Relaxed structures: Ge/Si0.03125Ge0.96875 on Si0.5Ge0.5(001)

Each layer is strained to the substrate's lattice, and an alloy is one quasirandom cell.

A superlattice of the two layers (Ge94Si2), relaxed in r2SCAN:
96
Lattice="7.8362 0 0 0 7.8362 0 0 0 34.3451" pbc="T T T"
Ge 0 0 0.723
Ge 3.918 0 0.722
Ge 0 3.918 0.721
Ge 3.918 3.918 0.711
Ge 1.961 3.918 2.15
Ge 5.875 3.918 2.15
Ge 1.959 0 2.154
Ge 5.877 0 2.154
Ge 1.96 1.96 3.585
Ge 5.876 1.96 3.585
Ge 1.96 5.876 3.585
Ge 5.876 5.876 3.585
Ge 0 1.96 5.016
Ge 3.918 1.959 5.018
Ge 0 5.876 5.016
Ge 3.918 5.877 5.018
Ge 0 0 6.449
Ge 3.918 0 6.45
Ge 0 3.918 6.45
Ge 3.918 3.918 6.45
Ge 1.959 0 7.882
Ge 5.877 0 7.882
Ge 1.959 3.918 7.882
Ge 5.877 3.918 7.882
Ge 1.96 1.959 9.315
Ge 5.877 1.959 9.315
Ge 1.96 5.877 9.315
Ge 5.877 5.877 9.315
Ge 0 1.96 10.747
Ge 3.918 1.961 10.749
Ge 0 5.877 10.747
Ge 3.918 5.876 10.749
Ge 0 0 12.178
Ge 3.918 0 12.18
Ge 0 3.918 12.181
Ge 3.918 3.918 12.187
Ge 1.958 0 13.612
Ge 5.878 0 13.612
Ge 1.955 3.918 13.619
Ge 5.881 3.918 13.619
Ge 1.954 1.955 15.049
Ge 5.882 1.955 15.049
Ge 1.954 5.882 15.049
Ge 5.882 5.882 15.049
Ge 0 1.933 16.495
Ge 3.918 1.958 16.472
Ge 0 5.903 16.495
Ge 3.918 5.879 16.472
Si 0 0 17.901
Ge 3.918 0 17.904
Ge 0 3.918 17.903
Ge 3.918 3.918 17.902
Ge 1.93 0 19.308
Ge 5.907 0 19.308
Ge 1.959 3.918 19.333
Ge 5.877 3.918 19.333
Ge 1.955 1.953 20.755
Ge 5.881 1.953 20.755
Ge 1.955 5.883 20.755
Ge 5.881 5.883 20.755
Ge 0 1.959 22.192
Ge 3.918 1.955 22.186
Ge 0 5.877 22.192
Ge 3.918 5.881 22.186
Ge 0 0 23.623
Ge 3.918 0 23.623
Ge 0 3.918 23.622
Ge 3.918 3.918 23.623
Ge 1.959 0 25.054
Ge 5.877 0 25.054
Ge 1.954 3.918 25.06
Ge 5.882 3.918 25.06
Ge 1.954 1.955 26.491
Ge 5.883 1.955 26.491
Ge 1.954 5.881 26.491
Ge 5.883 5.881 26.491
Ge 0 1.931 27.939
Ge 3.918 1.959 27.914
Ge 0 5.905 27.939
Ge 3.918 5.878 27.914
Si 0 0 29.345
Ge 3.918 0 29.345
Ge 0 3.918 29.345
Ge 3.918 3.918 29.345
Ge 1.931 0 30.751
Ge 5.905 0 30.751
Ge 1.958 3.918 30.776
Ge 5.878 3.918 30.776
Ge 1.954 1.953 32.199
Ge 5.882 1.953 32.199
Ge 1.954 5.883 32.199
Ge 5.882 5.883 32.199
Ge 0 1.958 33.636
Ge 3.918 1.952 33.627
Ge 0 5.878 33.636
Ge 3.918 5.884 33.627
